Relaxed point defects in TaN (P-6m2)

Each is one defect in a periodic cell, named by the atoms that it adds and removes. Nearby atoms may have rearranged, and its site needn't be the most stable one. Unless it was free, the lattice is the bulk crystal's, which may come from another functional.

Cu in place of one Ta atom (CuN32Ta31), relaxed in r2SCAN:
64
Lattice="7.3403 2.5428 5.7692 1.4681 -7.6283 5.7692 1.4681 -7.6283 -5.7692" pbc="T T T"
N 2.923 -8.468 -1.45
N 1.464 -5.942 -1.45
N 4.398 -5.93 -1.433
N 2.939 -3.397 -1.435
Ta 4.377 -12.726 0
Ta 2.932 -10.174 0
Ta 4.405 -7.623 0
Ta 7.337 -7.598 0
Ta 2.936 -5.087 0
Ta 5.898 -5.106 0
Ta 1.475 -2.515 0
Ta 4.414 -2.548 0
Cu 0.005 -0.003 0
N 4.41 -11.015 1.435
N 5.872 -8.483 1.435
N 4.398 -5.93 1.433
N 2.939 -3.397 1.435
N 5.886 -3.398 1.434
N 2.935 -13.469 1.491
N 2.923 -8.468 1.45
N 7.259 -5.978 1.491
N 1.464 -5.942 1.45
N 1.55 -0.895 1.49
Ta 8.807 -5.085 2.808
Ta 4.398 -12.708 2.884
Ta 2.945 -10.165 2.886
Ta 5.879 -10.175 2.883
Ta 4.403 -7.639 2.886
Ta 7.332 -7.625 2.884
Ta 2.929 -5.08 2.885
Ta 5.868 -5.093 2.884
Ta 1.477 -2.536 2.883
Ta 4.411 -2.547 2.886
Ta 7.345 -2.536 2.884
Ta 2.935 -0.011 2.883
Ta 5.864 0.003 2.885
N 7.354 -11.027 4.335
N 3.018 -8.523 4.279
N 5.88 -8.475 4.334
N 8.802 -8.472 4.337
N 4.392 -5.941 4.336
N 7.346 -5.925 4.319
N 1.467 -5.84 4.278
N 2.942 -3.387 4.334
N 5.873 -3.391 4.333
N 4.404 -0.855 4.334
N 7.341 -0.834 4.336
N 5.791 1.65 4.278
Ta 8.839 -10.183 5.769
Ta 4.384 -7.648 5.769
Ta 7.342 -7.627 5.769
Ta 5.86 -5.09 5.769
Ta 8.807 -5.085 5.769
Ta 4.404 -2.542 5.769
Ta 7.338 -2.53 5.769
N 5.88 -8.475 7.204
N 8.802 -8.472 7.202
N 4.392 -5.941 7.202
N 7.346 -5.925 7.219
N 5.873 -3.391 7.205
N 7.341 -0.834 7.202
Ta 5.868 -5.093 8.655
Ta 8.807 -5.085 8.73
Ta 7.345 -2.536 8.655

Cu in place of one N atom (CuN31Ta32, net moment 2.1 μB), relaxed in r2SCAN:
64
Lattice="7.3403 2.5428 5.7692 1.4681 -7.6283 5.7692 1.4681 -7.6283 -5.7692" pbc="T T T"
Cu 1.463 -5.93 -4.327
Ta 4.393 -7.622 -2.886
N 2.952 -8.493 -1.416
N 1.471 -5.935 -1.395
N 4.427 -5.939 -1.416
N 2.939 -3.373 -1.422
Ta 2.937 -10.182 0.006
Ta 5.879 -10.159 0.002
Ta 1.475 -7.627 0.01
Ta 4.407 -7.63 0.005
Ta 7.333 -7.641 0.002
Ta 2.938 -5.092 0.01
Ta 5.882 -5.08 0.006
Ta 1.473 -2.556 0.003
Ta 4.385 -2.536 0.003
N 4.44 -11.003 1.442
N 2.942 -8.481 1.442
N 5.873 -8.476 1.442
N 7.345 -5.972 1.442
N 1.474 -5.937 1.442
N 4.412 -5.935 1.442
N 2.934 -3.392 1.442
N 5.835 -3.366 1.442
N 1.465 -0.887 1.442
N 4.387 -0.838 1.442
Ta 4.482 -12.672 2.944
Ta 2.937 -10.182 2.878
Ta 5.879 -10.159 2.883
Ta 1.475 -7.627 2.875
Ta 4.407 -7.63 2.88
Ta 7.333 -7.641 2.883
Ta 8.811 -5.174 2.944
Ta 2.938 -5.092 2.875
Ta 5.882 -5.08 2.878
Ta 1.473 -2.556 2.882
Ta 4.385 -2.536 2.882
Ta 7.259 -2.496 2.944
N 7.322 -11.022 4.309
N 2.952 -8.493 4.301
N 5.864 -8.471 4.326
N 8.802 -8.458 4.309
N 1.471 -5.935 4.28
N 4.427 -5.939 4.301
N 7.327 -5.945 4.347
N 2.939 -3.373 4.307
N 5.854 -3.394 4.345
N 4.396 -0.843 4.327
N 7.334 -0.83 4.345
Ta 8.727 -10.124 5.71
Ta 3.014 -5.044 5.71
Ta 7.343 2.455 5.71
Ta 4.393 -7.622 5.77
Ta 7.325 -7.615 5.772
Ta 5.886 -5.083 5.772
Ta 7.347 -2.547 5.779
N 8.769 -8.456 7.211
N 4.437 -5.91 7.211
N 7.341 -5.93 7.211
N 5.881 -3.385 7.211
N 7.34 -0.858 7.211
Ta 7.347 -2.547 8.644
Ta 7.325 -7.615 8.651
Ta 5.886 -5.083 8.651
N 7.327 -5.945 10.076
